Relaxed crystal structures

Sr(OH)Br (C2/m), relaxed in r2SCAN:
{"group": "C2/m", "cell": {"a": 11.074, "b": 4.301, "c": 7.289, "beta": 106.82}, "sites": [["Sr", "4i", 0.1997, 0, 0.2732], ["O", "4i", 0.3503, 0, 0.5985], ["H", "4i", 0.44, 0, 0.6171], ["Br", "4i", 0.1073, 0, 0.8191]]}
